Relaxed structures from a DFT study of gaseous GeCl3(OEt); name: trichloro(ethoxy)germane

They can include metastable forms and fragments. An ion may have rearranged or come apart. Learned potentials proposed many of the starting structures.

The neutral form of GeCl3(OEt) (2 C, 3 Cl, 1 Ge, 5 H and 1 O atoms, singlet), relaxed in ωB97X-D3(BJ):
12
pbc="F F F"
Ge 1.198 1.536 -0.659
Cl 0.665 1.547 -2.711
Cl 0.225 3.172 0.274
Cl 3.283 1.722 -0.453
C -0.777 -1.671 0.799
C -0.65 -0.342 0.085
O 0.736 0.036 0.088
H -0.423 -1.585 1.828
H -0.187 -2.435 0.29
H -1.823 -1.988 0.815
H -1.006 -0.421 -0.948
H -1.241 0.429 0.592

The cation of GeCl3(OEt) (2 C, 3 Cl, 1 Ge, 5 H and 1 O atoms, charge +1, doublet), relaxed in ωB97X-D3(BJ):
12
pbc="F F F"
Ge -0.254 1.707 1.021
Cl -2.229 1.044 1.011
Cl 0.851 1.085 2.661
Cl 0.036 3.65 0.377
C 0.329 -1.627 -0.212
C 0.032 -0.272 -1.089
O 0.594 0.716 -0.374
H -0.21 -1.55 0.729
H 1.403 -1.717 -0.073
H -0.075 -2.41 -0.855
H 0.579 -0.419 -2.024
H -1.056 -0.208 -1.173

The anion of GeCl3(OEt) (2 C, 3 Cl, 1 Ge, 5 H and 1 O atoms, charge -1, doublet), relaxed in ωB97X-D3(BJ):
12
pbc="F F F"
Ge 1.277 1.604 -0.809
Cl -0.12 1.591 -2.738
Cl 0.144 3.018 0.512
Cl 3.413 1.575 0.146
C -0.69 -1.589 0.811
C -0.561 -0.373 -0.092
O 0.796 0.017 -0.128
H -0.355 -1.347 1.823
H -0.072 -2.409 0.434
H -1.731 -1.926 0.854
H -0.916 -0.607 -1.103
H -1.185 0.446 0.29
